Relaxed structures from a DFT study of an adatom of Sb on free-standing monolayer InSe

They can include metastable forms and reference structures, such as a clean host or a free molecule. Learned potentials proposed many of the starting structures, and made any amorphous part.

A slab (In72SbSe72, net moment 3 μB), relaxed in HSE06:
145
Lattice="24.2335 0 0 -12.1167 20.9868 0 0 0 21" pbc="T T F"
Se 0 2.331 6.158
Se 4.039 2.332 6.158
Se 8.078 2.332 6.157
Se 12.117 2.332 6.157
Se 16.156 2.332 6.157
Se 20.195 2.332 6.158
Se -2.019 5.83 6.157
Se 2.02 5.83 6.157
Se 6.059 5.83 6.157
Se 10.098 5.83 6.157
Se 14.137 5.83 6.157
Se 18.176 5.83 6.157
Se -4.039 9.328 6.157
Se 0 9.328 6.157
Se 4.039 9.328 6.157
Se 8.078 9.328 6.157
Se 12.117 9.328 6.157
Se 16.156 9.328 6.157
Se -6.058 12.826 6.158
Se -2.019 12.826 6.157
Se 2.02 12.826 6.157
Se 6.059 12.826 6.158
Se 10.098 12.826 6.158
Se 14.137 12.826 6.158
Se -8.078 16.323 6.158
Se -4.039 16.323 6.157
Se 0 16.323 6.157
Se 4.04 16.323 6.157
Se 8.08 16.324 6.163
Se 12.115 16.324 6.163
Se -10.097 19.821 6.159
Se -6.058 19.821 6.158
Se -2.019 19.821 6.157
Se 2.02 19.821 6.157
Se 6.059 19.821 6.158
Se 10.098 19.819 6.163
In 0.001 0 7.414
In 4.039 0 7.411
In 8.078 0 7.411
In 12.117 0 7.41
In 16.156 0 7.411
In 20.195 0 7.413
In -2.019 3.498 7.412
In 2.02 3.498 7.411
In 6.059 3.498 7.411
In 10.098 3.498 7.41
In 14.137 3.498 7.41
In 18.176 3.498 7.411
In -4.039 6.996 7.411
In 0 6.996 7.411
In 4.039 6.996 7.41
In 8.078 6.996 7.41
In 12.117 6.996 7.41
In 16.156 6.996 7.411
In -6.058 10.494 7.411
In -2.019 10.494 7.41
In 2.02 10.494 7.41
In 6.059 10.494 7.411
In 10.098 10.494 7.411
In 14.137 10.494 7.411
In -8.077 13.991 7.412
In -4.039 13.991 7.411
In 0 13.991 7.41
In 4.039 13.991 7.411
In 8.078 13.991 7.412
In 12.117 13.991 7.413
In -10.097 17.489 7.413
In -6.058 17.489 7.411
In -2.019 17.489 7.41
In 2.02 17.489 7.411
In 6.058 17.489 7.412
In 10.098 17.489 7.422
In 0 0.001 10.213
In 4.04 0.001 10.21
In 8.078 0 10.21
In 12.117 0 10.209
In 16.156 0 10.21
In 20.195 0.001 10.212
In -2.019 3.498 10.211
In 2.02 3.498 10.21
In 6.059 3.498 10.21
In 10.098 3.498 10.209
In 14.137 3.498 10.21
In 18.175 3.498 10.21
In -4.038 6.996 10.21
In 0 6.996 10.21
In 4.039 6.996 10.209
In 8.078 6.996 10.209
In 12.117 6.996 10.21
In 16.156 6.996 10.21
In -6.058 10.494 10.21
In -2.019 10.494 10.209
In 2.02 10.494 10.209
In 6.058 10.493 10.21
In 10.098 10.493 10.21
In 14.137 10.493 10.21
In -8.077 13.991 10.211
In -4.038 13.991 10.21
In 0 13.991 10.209
In 4.039 13.991 10.21
In 8.077 13.99 10.212
In 12.118 13.99 10.212
In -10.095 17.489 10.212
In -6.057 17.489 10.211
In -2.019 17.489 10.209
In 2.019 17.489 10.21
In 6.057 17.489 10.212
In 10.098 17.489 10.222
Se 0.001 2.334 11.465
Se 4.04 2.332 11.464
Se 8.078 2.332 11.463
Se 12.117 2.332 11.463
Se 16.156 2.332 11.464
Se 20.194 2.333 11.465
Se -2.019 5.831 11.464
Se 2.02 5.83 11.463
Se 6.059 5.83 11.463
Se 10.098 5.83 11.463
Se 14.137 5.83 11.463
Se 18.175 5.83 11.463
Se -4.038 9.328 11.463
Se 0 9.328 11.463
Se 4.039 9.327 11.463
Se 8.078 9.327 11.463
Se 12.117 9.327 11.464
Se 16.156 9.327 11.463
Se -6.057 12.825 11.464
Se -2.019 12.825 11.463
Se 2.019 12.825 11.463
Se 6.058 12.824 11.465
Se 10.098 12.825 11.465
Se 14.138 12.824 11.465
Se -8.076 16.323 11.465
Se -4.038 16.323 11.464
Se 0 16.323 11.463
Se 4.038 16.323 11.465
Se 8.075 16.322 11.47
Se 12.12 16.322 11.471
Se -10.096 19.821 11.465
Se -6.057 19.821 11.464
Se -2.019 19.821 11.463
Se 2.02 19.821 11.463
Se 6.058 19.821 11.465
Se 10.097 19.824 11.471
Sb 10.095 17.455 14.843

A slab (In72SbSe72, charge -1), relaxed in r2SCAN+rVV10:
145
Lattice="24.0428 0 0 -12.0214 20.8217 0 0 0 21" pbc="T T F"
Se 5.928 12.686 6.748
Se 10.083 12.686 6.784
Se -0.01 2.295 6.946
Se 7.987 2.294 6.91
Se 12.006 2.295 6.883
Se 16.039 2.312 6.865
Se 20.042 2.338 6.865
Se -1.992 5.781 6.931
Se 2 5.768 6.934
Se 5.991 5.763 6.901
Se 10.007 5.765 6.871
Se 14.036 5.769 6.857
Se 18.046 5.785 6.892
Se 3.998 9.238 6.912
Se 8.003 9.244 6.871
Se 12.049 9.22 6.852
Se 16.052 9.248 6.886
Se -3.991 9.261 6.912
Se 0.006 9.259 6.917
Se -6.005 12.731 6.923
Se -1.995 12.735 6.933
Se 2.005 12.743 6.93
Se 14.037 12.717 6.906
Se -4.026 16.196 6.942
Se 0.004 16.199 6.943
Se 1.965 19.635 6.88
Se -6.049 19.653 6.947
Se -2.036 19.652 6.921
Se 3.978 2.287 6.959
Se 7.958 16.141 6.993
Se -8.057 16.198 6.968
Se 11.955 16.184 6.991
Se -10.059 19.645 6.972
Se 5.984 19.586 6.96
Se 4.073 16.239 7.056
Se 9.985 19.617 7.078
In 14.027 3.456 8.135
In 8.008 6.938 8.148
In 12.026 6.919 8.133
In 10.038 10.413 8.102
In 6.011 10.456 8.136
In 7.986 13.696 8.127
In 3.971 20.809 8.141
In 19.953 0.037 8.173
In 1.98 3.464 8.224
In 5.996 3.462 8.195
In 10.006 3.459 8.158
In 18.037 3.463 8.162
In 22.024 3.459 8.199
In -4.006 6.944 8.181
In 4.009 6.939 8.195
In 16.027 6.93 8.15
In 0.007 6.951 8.199
In -6.005 10.41 8.182
In -1.992 10.417 8.196
In 2.014 10.424 8.188
In 14.029 10.394 8.151
In 11.996 13.837 8.195
In -4.005 13.879 8.208
In 0.012 13.888 8.217
In 4.056 13.863 8.188
In 16.018 13.866 8.206
In -6.038 17.339 8.224
In -2.009 17.345 8.209
In 2.011 17.358 8.232
In -8.054 20.794 8.238
In -4.033 20.809 8.2
In -0.01 20.806 8.171
In 13.955 17.326 8.25
In 11.997 20.818 8.262
In 6.096 17.334 8.437
In 9.927 17.268 8.375
In 19.914 0.101 10.94
In 10.004 3.465 10.942
In 14.02 3.465 10.917
In 8.008 6.943 10.93
In 12.03 6.912 10.916
In 16.031 6.923 10.935
In 10.05 10.377 10.886
In 14.044 10.364 10.936
In 6.075 10.536 10.929
In 8.199 14.018 10.898
In 3.97 20.81 10.914
In 0.074 0.074 11.048
In 2.003 3.502 11.011
In 6 3.47 10.979
In 18.032 3.47 10.954
In 22.029 3.48 10.989
In -4.002 6.95 10.964
In 0.02 6.969 10.982
In 4.036 6.987 10.978
In -5.998 10.407 10.967
In -1.979 10.422 10.981
In 2.04 10.445 10.972
In 12.061 13.78 10.995
In -3.989 13.878 10.992
In 0.04 13.897 11
In 4.102 13.925 10.978
In 16.034 13.862 10.989
In -6.045 17.335 11.008
In -2.008 17.346 10.995
In 13.91 17.315 11.034
In 2.023 17.372 11.013
In -8.043 20.793 11.026
In -4.029 20.812 10.983
In -0.013 20.816 10.956
In 9.647 16.515 11.071
In 6.205 17.395 11.303
Se 9.964 19.539 11.852
Se 8.01 2.314 12.243
Se 12.014 2.321 12.208
Se 16.007 2.324 12.193
Se -1.992 5.809 12.243
Se 6.022 5.789 12.242
Se 10.015 5.782 12.202
Se 14.026 5.768 12.205
Se 18.033 5.787 12.223
Se 12.04 9.202 12.195
Se 16.049 9.222 12.223
Se -3.99 9.259 12.245
Se 4.073 9.317 12.216
Se 8.029 9.259 12.175
Se 10.061 12.604 12.229
Se 2.069 12.755 12.244
Se 6.16 12.845 12.215
Se 4 2.312 12.268
Se -0.004 2.375 12.32
Se 20.03 2.365 12.29
Se 2.03 5.828 12.263
Se 0.033 9.282 12.255
Se 14.078 12.641 12.259
Se -5.99 12.712 12.257
Se -1.976 12.73 12.263
Se 11.988 16.065 12.313
Se -8.057 16.177 12.262
Se -4.019 16.19 12.268
Se -0.002 16.206 12.277
Se 4.014 16.216 12.291
Se -10.032 19.636 12.336
Se -6.02 19.655 12.281
Se -2.017 19.671 12.251
Se 1.978 19.698 12.26
Se 5.942 19.845 12.329
Se 8.105 16.89 13.222
Sb 8.982 19.071 14.252

A slab (In72SbSe72, charge -1, net moment 2 μB), relaxed in r2SCAN+rVV10:
145
Lattice="24.0428 0 0 -12.0214 20.8217 0 0 0 21" pbc="T T F"
Se 4.022 2.332 6.919
Se 8.035 2.319 6.935
Se 12.052 2.318 6.949
Se 1.998 5.795 6.949
Se 6.027 5.799 6.932
Se 10.042 5.796 6.945
Se 4.001 9.262 6.934
Se 6.002 12.733 6.95
Se -5.997 19.656 6.938
Se -1.994 19.66 6.934
Se 2.006 19.652 6.935
Se 16.067 2.325 6.975
Se -2.008 5.768 7.008
Se 14.045 5.791 6.975
Se 18.042 5.763 7.025
Se -0.015 9.248 6.977
Se -4.023 9.251 6.991
Se 8.034 9.273 6.959
Se 12.036 9.268 6.986
Se 16.02 9.264 7.005
Se -6.041 12.735 7.001
Se -2.025 12.721 6.974
Se 1.993 12.722 6.969
Se 10.046 12.744 7
Se 13.991 12.766 7.048
Se -8.055 16.211 7.02
Se -4.033 16.194 6.98
Se -0.013 16.188 6.959
Se 4.005 16.186 6.97
Se 6.039 19.649 7.044
Se -0.008 2.28 7.084
Se 20.069 2.278 7.066
Se -10.05 19.687 7.098
Se 8.065 16.24 7.172
Se 11.933 16.27 7.202
Se 10.046 19.694 7.208
In 4.041 0.029 8.223
In 8.024 0 8.207
In 2.028 3.477 8.232
In 6.021 3.477 8.203
In 10.04 3.474 8.211
In 14.057 3.467 8.24
In 4.013 6.944 8.207
In 8.03 6.947 8.214
In 12.038 6.945 8.242
In 2 10.403 8.232
In 6.006 10.413 8.213
In -0.014 13.878 8.239
In 4.001 13.88 8.248
In 1.998 17.349 8.232
In -2.014 17.357 8.227
In 0.012 20.815 8.211
In 4.004 20.818 8.229
In 18.069 3.439 8.309
In -1.998 3.469 8.337
In -4 6.939 8.281
In 0.001 6.931 8.259
In 16.039 6.94 8.273
In -6.016 10.418 8.272
In -2.014 10.408 8.255
In 10.029 10.425 8.258
In 14.022 10.432 8.284
In 8.009 13.848 8.263
In -8.027 13.906 8.302
In -4.022 13.884 8.258
In 5.965 17.35 8.325
In -6.032 17.368 8.261
In 11.994 13.913 8.361
In -10.018 17.38 8.365
In 0.026 0.029 8.548
In 7.995 20.817 8.477
In 9.982 17.465 8.569
In 4.098 0.044 10.993
In 8.046 0.004 10.991
In 2.066 3.51 11.006
In 6.038 3.484 10.988
In 10.046 3.475 10.994
In 14.062 3.464 11.025
In 0.009 6.934 11.046
In 4.02 6.947 10.989
In 8.036 6.942 10.997
In 12.042 6.939 11.027
In -2.015 10.408 11.04
In 1.996 10.398 11.016
In 5.986 10.373 10.997
In 10.031 10.412 11.044
In 7.953 13.738 11.025
In -4.022 13.884 11.042
In -0.021 13.875 11.023
In 3.984 13.862 11.036
In 1.974 17.345 11.02
In -2.019 17.358 11.012
In 0.01 20.815 10.995
In 3.987 20.813 11.001
In 18.097 3.393 11.098
In -1.985 3.49 11.122
In -4.004 6.945 11.064
In 16.049 6.928 11.058
In -6.016 10.419 11.056
In 14.025 10.427 11.069
In -8.025 13.906 11.087
In 11.985 13.928 11.146
In 5.926 17.331 11.1
In -10.011 17.401 11.14
In -6.026 17.374 11.051
In 8.322 20.66 11.325
In 9.861 17.38 11.404
In 11.767 20.817 11.377
Se 4.064 2.348 12.293
Se 8.043 2.323 12.26
Se 12.037 2.309 12.273
Se 16.029 2.29 12.321
Se 2.047 5.823 12.299
Se 6.032 5.797 12.264
Se 10.03 5.781 12.283
Se 14.03 5.775 12.312
Se 18.045 5.76 12.327
Se 3.997 9.237 12.29
Se 8.008 9.246 12.279
Se 12.024 9.241 12.322
Se -4.015 9.267 12.331
Se -0.003 9.26 12.304
Se 16.03 9.251 12.33
Se 5.941 12.637 12.321
Se -6.014 12.728 12.336
Se -2.017 12.724 12.31
Se 1.972 12.705 12.295
Se 7.82 15.966 12.349
Se -4.011 16.203 12.302
Se -0.033 16.189 12.291
Se 3.915 16.151 12.341
Se -9.868 19.739 12.284
Se -5.943 19.691 12.305
Se -1.988 19.671 12.281
Se 1.978 19.656 12.29
Se 5.927 19.666 12.29
Se 20.094 2.293 12.428
Se 0.097 2.49 12.357
Se -1.999 5.835 12.355
Se 9.987 12.694 12.364
Se 14.018 12.734 12.361
Se -7.992 16.204 12.374
Se 12.026 16.236 12.453
Se 9.04 18.941 13.429
Sb 11.223 20.058 14.081

A slab (In72SbSe72, charge -1), relaxed in r2SCAN+rVV10:
145
Lattice="24.0428 0 0 -12.0214 20.8217 0 0 0 21" pbc="T T F"
Se 20.04 2.398 6.75
Se 5.941 19.622 6.789
Se 8.005 2.329 6.889
Se 12.009 2.326 6.879
Se 16.022 2.323 6.878
Se 3.998 2.355 6.885
Se -1.991 5.768 6.934
Se 2.003 5.772 6.946
Se 6.014 5.812 6.925
Se 10.013 5.811 6.916
Se 14.014 5.805 6.908
Se 18.02 5.794 6.918
Se -4.009 9.241 6.924
Se 0.002 9.237 6.938
Se 4.015 9.265 6.947
Se 16.015 9.259 6.943
Se -6.021 12.71 6.941
Se -2.008 12.702 6.922
Se 2.004 12.712 6.931
Se -7.998 16.17 6.874
Se -4.015 16.176 6.902
Se -0.019 16.172 6.896
Se 3.991 16.182 6.914
Se -6.021 19.65 6.875
Se -2.024 19.657 6.867
Se 1.957 19.651 6.86
Se 8.021 9.288 6.952
Se 12.012 9.286 6.967
Se 14.014 12.735 6.954
Se 6.032 12.754 6.974
Se 10.019 12.763 6.977
Se 8.034 16.25 6.994
Se -10.077 19.72 6.964
Se 9.995 19.735 6.993
Se 0.002 2.226 7.057
Se 11.993 16.24 7.088
In 4.008 0.03 8.146
In 7.998 -0.001 8.144
In 11.998 0 8.142
In 19.887 0.111 8.132
In 18.07 3.44 8.141
In 3.997 20.797 8.108
In 21.996 3.43 8.189
In 2.002 3.454 8.234
In 6.001 3.481 8.175
In 10.012 3.48 8.165
In 14.024 3.471 8.156
In -0.003 6.922 8.22
In 4.002 6.942 8.212
In 16.024 6.933 8.202
In 20.039 6.92 8.193
In 8.015 6.963 8.205
In 12.019 6.952 8.203
In -2.007 10.392 8.204
In 1.998 10.405 8.214
In 6.012 10.435 8.229
In 14.029 10.428 8.233
In 18.035 10.393 8.209
In 10.011 10.453 8.245
In -8.018 13.894 8.21
In -4.006 13.872 8.192
In -0.006 13.871 8.191
In 3.996 13.892 8.213
In -6.022 17.344 8.172
In -9.946 17.398 8.181
In -2.014 17.352 8.161
In 1.984 17.351 8.16
In 5.982 17.391 8.2
In 8.025 13.948 8.256
In 12.028 13.896 8.267
In 9.986 17.467 8.377
In 11.959 20.75 8.44
In 4.015 0.03 10.919
In 8.01 -0.001 10.926
In 11.99 0 10.925
In 18.107 3.346 10.933
In 10.018 3.478 10.949
In 14.028 3.468 10.938
In -9.871 17.4 10.947
In -2.022 17.351 10.945
In 1.952 17.352 10.945
In 8.047 20.589 10.903
In 3.962 20.804 10.893
In 2.009 3.437 11.015
In 22.028 3.362 10.978
In 6.01 3.478 10.96
In -0.008 6.893 11.003
In 4.002 6.94 10.998
In 12.024 6.944 10.987
In 16.051 6.886 10.985
In 20.045 6.887 10.977
In 8.015 6.957 10.989
In -2.008 10.378 10.989
In 1.99 10.39 10.998
In 6.011 10.442 11.013
In 10.005 10.445 11.032
In 14.05 10.39 11.02
In 18.045 10.373 10.992
In -8.004 13.878 11
In -4.004 13.866 10.976
In -0.011 13.865 10.977
In 3.986 13.879 10.997
In 8.038 13.992 11.039
In -6.013 17.345 10.964
In 5.903 17.362 11.001
In 12.047 13.771 11.052
In 9.478 18.079 11.075
In 11.952 20.627 11.307
Se 11.936 16.297 11.849
Se 20.065 2.121 12.218
Se 8.021 2.31 12.214
Se 12.019 2.311 12.209
Se 16.025 2.292 12.181
Se -2.012 5.707 12.247
Se 18.052 5.689 12.221
Se 10.017 5.781 12.249
Se 14.021 5.766 12.25
Se -4.007 16.186 12.234
Se -0.039 16.186 12.233
Se -5.995 19.671 12.202
Se -2.021 19.666 12.215
Se 1.949 19.668 12.203
Se 5.888 19.684 12.233
Se 0.012 2.293 12.293
Se 4.045 2.312 12.262
Se 2.012 5.773 12.279
Se 6.019 5.786 12.254
Se -4.002 9.205 12.263
Se -0.011 9.22 12.268
Se 16.051 9.203 12.271
Se 4.007 9.259 12.273
Se 8.007 9.26 12.287
Se 12.02 9.256 12.275
Se -5.998 12.695 12.253
Se -2.01 12.7 12.254
Se 1.981 12.706 12.265
Se 9.998 12.745 12.343
Se 14.076 12.692 12.33
Se 6.016 12.762 12.269
Se -7.97 16.168 12.299
Se 3.908 16.184 12.265
Se 7.914 16.279 12.32
Se -9.832 19.631 12.33
Se 10.571 19.224 13.227
Sb 12.026 17.373 14.25

A slab (In72SbSe72, charge -1), relaxed in r2SCAN+rVV10:
145
Lattice="24.0428 0 0 -12.0214 20.8217 0 0 0 21" pbc="T T F"
Se 4.014 2.321 7.03
Se 8.032 2.315 7.017
Se 12.05 2.314 7.032
Se 6.02 5.795 7.02
Se 10.04 5.798 7.023
Se 3.994 9.253 7.038
Se 8.028 9.273 7.046
Se -5.999 19.64 7.049
Se -1.993 19.643 7.019
Se 2.012 19.638 7.039
Se 16.062 2.321 7.086
Se -2.008 5.733 7.143
Se 1.989 5.774 7.063
Se 14.045 5.791 7.066
Se 18.046 5.752 7.135
Se -4.021 9.23 7.112
Se -0.02 9.227 7.095
Se 12.035 9.275 7.075
Se 16.023 9.257 7.108
Se -6.041 12.727 7.119
Se -2.027 12.708 7.088
Se 1.993 12.716 7.082
Se 6 12.732 7.068
Se 10.033 12.751 7.1
Se 14.003 12.761 7.139
Se -4.042 16.186 7.102
Se -0.008 16.178 7.079
Se 4.022 16.192 7.118
Se -8.073 16.216 7.183
Se 0.002 2.237 7.28
Se 20.058 2.241 7.254
Se 8.057 16.23 7.289
Se 11.961 16.236 7.334
Se -10.059 19.681 7.299
Se 6.062 19.659 7.256
Se 10.064 19.678 7.391
In 6.022 3.475 8.294
In 10.034 3.477 8.288
In 14.04 3.473 8.334
In 4.009 6.933 8.308
In 8.027 6.947 8.297
In 12.032 6.952 8.326
In 1.998 10.392 8.342
In 6.004 10.403 8.316
In 10.024 10.431 8.348
In -2.018 17.35 8.336
In -3.991 20.819 8.292
In 0.004 20.812 8.294
In 4.067 0.032 8.357
In 15.993 0.007 8.354
In 18.04 3.448 8.439
In 2.051 3.476 8.383
In 0.003 6.912 8.384
In 16.035 6.938 8.374
In 20.044 6.921 8.406
In -2.015 10.397 8.372
In 14.02 10.435 8.382
In 18.025 10.409 8.386
In 8.01 13.835 8.395
In -4.024 13.872 8.376
In -0.017 13.864 8.354
In 4.001 13.866 8.369
In 16.009 13.888 8.426
In 1.996 17.344 8.357
In -6.033 17.364 8.399
In -1.993 3.455 8.498
In 12.001 13.859 8.511
In 5.985 17.325 8.493
In 14.009 17.36 8.561
In 8.037 20.794 8.628
In 10.002 17.389 8.692
In 0.034 0.004 8.751
In 8.082 0.007 11.074
In 15.877 0.009 11.12
In 4.218 0.075 11.122
In 6.046 3.5 11.078
In 10.039 3.487 11.071
In 14.032 3.482 11.118
In 4.02 6.94 11.092
In 8.034 6.949 11.079
In 12.032 6.951 11.11
In 1.992 10.381 11.127
In 5.985 10.361 11.098
In 10.027 10.42 11.133
In -0.028 13.857 11.137
In 1.959 17.336 11.144
In -2.025 17.35 11.122
In -0.024 20.818 11.076
In 18.043 3.447 11.225
In 2.064 3.515 11.156
In -4 6.926 11.19
In 0.01 6.918 11.173
In 16.033 6.942 11.159
In -2.017 10.396 11.156
In 14.016 10.44 11.168
In 18.024 10.407 11.17
In 7.952 13.729 11.163
In 3.973 13.837 11.157
In -4.024 13.87 11.16
In 16.012 13.884 11.211
In -6.023 17.37 11.188
In -1.958 3.458 11.276
In 11.985 13.981 11.308
In 5.926 17.284 11.27
In -10.023 17.413 11.344
In 7.884 20.797 11.43
In 9.841 17.359 11.498
In -11.964 20.724 11.57
Se 8.052 2.328 12.341
Se 12.018 2.31 12.356
Se 15.986 2.306 12.437
Se 4.098 2.375 12.416
Se 2.057 5.834 12.43
Se 6.042 5.805 12.359
Se 10.027 5.786 12.365
Se 14.014 5.785 12.406
Se -0.007 9.248 12.419
Se 3.997 9.228 12.394
Se 8.01 9.239 12.374
Se 12.017 9.242 12.412
Se -4.016 9.252 12.445
Se 16.018 9.251 12.435
Se 5.93 12.614 12.435
Se -2.02 12.708 12.429
Se 1.96 12.684 12.412
Se -4.004 16.187 12.42
Se -0.045 16.171 12.403
Se 1.898 19.648 12.419
Se -5.854 19.688 12.433
Se -1.982 19.665 12.388
Se 0.117 2.443 12.502
Se -1.997 5.813 12.488
Se 18.021 5.787 12.458
Se -6.009 12.71 12.453
Se 9.983 12.672 12.479
Se 14.018 12.718 12.486
Se 7.826 15.938 12.519
Se 3.888 16.124 12.47
Se -7.979 16.175 12.507
Se 5.721 19.635 12.47
Se -9.628 19.721 12.508
Se 20.036 2.354 12.573
Se 11.985 16.296 12.638
Se 8.935 19.16 13.192
Sb 11.354 19.668 13.983

A slab (In72SbSe72, charge -1), relaxed in HSE06:
145
Lattice="24.2335 0 0 -12.1167 20.9868 0 0 0 21" pbc="T T F"
Se 4.014 2.332 7.005
Se 8.065 2.33 6.958
Se 12.118 2.328 6.962
Se 16.166 2.322 7
Se 2.007 5.8 7.036
Se 6.047 5.827 6.978
Se 10.088 5.831 6.95
Se 14.137 5.824 6.962
Se 18.198 5.803 7
Se -4.022 9.294 7.009
Se 0.008 9.301 7.013
Se 4.041 9.323 6.997
Se 8.071 9.333 6.978
Se 12.108 9.333 6.957
Se 16.171 9.317 6.953
Se -6.045 12.814 6.981
Se -2 12.809 6.992
Se 2.042 12.825 7.012
Se 6.075 12.845 7.037
Se 10.081 12.84 7.006
Se 14.15 12.823 6.959
Se -8.084 16.322 7.004
Se -4.027 16.311 6.981
Se 0.033 16.318 7.009
Se -6.055 19.803 6.96
Se -2.008 19.806 6.953
Se 2.048 19.808 6.998
Se -2.019 5.772 7.07
Se 4.085 16.344 7.07
Se 12.078 16.354 7.138
Se -10.148 19.832 7.14
Se -0.022 2.261 7.168
Se 8.125 16.37 7.166
Se 20.209 2.191 7.362
Se 10.091 19.82 7.414
Se 6.183 19.871 7.361
In 6.047 3.491 8.232
In 10.09 3.496 8.202
In 14.137 3.493 8.228
In 8.072 6.995 8.219
In 12.111 6.996 8.202
In 16.162 6.987 8.214
In 10.094 10.5 8.232
In 14.144 10.487 8.2
In 18.181 10.478 8.229
In -8.072 13.982 8.238
In -4.025 13.979 8.235
In -6.051 17.482 8.238
In -2.007 17.485 8.229
In -4.034 20.977 8.201
In 0.006 20.979 8.213
In 16.125 0.026 8.322
In 2.011 3.474 8.323
In 18.134 3.503 8.324
In -0.002 6.975 8.293
In 4.035 6.987 8.252
In 20.197 6.968 8.291
In -2.009 10.479 8.255
In 2.026 10.486 8.256
In 6.06 10.496 8.252
In 0.014 13.982 8.255
In 4.051 13.997 8.292
In 8.091 14.006 8.324
In 12.131 13.965 8.252
In -10.081 17.474 8.334
In 2.041 17.494 8.29
In -8.053 20.981 8.252
In -1.989 3.488 8.432
In 6.079 17.46 8.431
In 0.046 0.001 8.607
In 10.116 17.441 8.606
In 8.165 20.93 8.832
In 12.074 -0.001 11.01
In 6.051 3.495 11.031
In 10.082 3.504 10.999
In 14.11 3.509 11.028
In 4.04 6.994 11.049
In 8.072 6.995 11.017
In 12.101 7 10.999
In 16.133 7.024 11.011
In -6.054 10.482 11.028
In 6.058 10.489 11.05
In 10.093 10.495 11.031
In 14.15 10.47 10.997
In 12.173 13.9 11.037
In -8.055 13.961 11.04
In -4.022 13.977 11.033
In -6.024 17.479 11.04
In -2.012 17.485 11.028
In -7.976 20.977 11.037
In -4.017 20.981 10.998
In 16.003 0.031 11.098
In 2.01 3.483 11.121
In 18.072 3.604 11.1
In 0.005 6.999 11.093
In 20.184 6.996 11.094
In -2.01 10.488 11.054
In 2.025 10.486 11.055
In 0.005 13.979 11.053
In 4.034 13.978 11.092
In 8.084 14.004 11.123
In -10.022 17.442 11.125
In 2.009 17.491 11.093
In -2.015 3.538 11.22
In 6.02 17.458 11.218
In 10.153 17.499 11.431
In 12.129 20.93 11.433
In 20.086 0.054 11.694
Se 4.075 2.32 12.317
Se 8.083 2.326 12.259
Se 12.082 2.336 12.261
Se 6.069 5.827 12.285
Se 10.092 5.829 12.262
Se 2.042 5.85 12.333
Se 14.112 5.851 12.261
Se 18.11 5.933 12.347
Se -4.039 9.348 12.306
Se 0.009 9.343 12.321
Se 4.044 9.321 12.306
Se 8.082 9.313 12.286
Se 12.122 9.32 12.258
Se 16.151 9.333 12.279
Se 14.194 12.747 12.298
Se -6.03 12.802 12.286
Se -2.014 12.817 12.303
Se 2.006 12.803 12.321
Se 6.049 12.792 12.334
Se 10.123 12.794 12.317
Se -7.98 16.263 12.326
Se -4.009 16.303 12.286
Se -0.022 16.306 12.305
Se -5.967 19.804 12.299
Se -2.032 19.815 12.279
Se 1.89 19.819 12.346
Se 16.078 2.372 12.352
Se 20.069 2.624 12.443
Se -2.017 5.915 12.394
Se 12.29 16.125 12.368
Se 3.962 16.271 12.393
Se -9.846 19.766 12.369
Se 5.732 19.777 12.438
Se 0.029 2.419 12.479
Se 8.015 16.253 12.479
Sb 10.952 19.319 13.405
Se 8.83 20.526 14.05
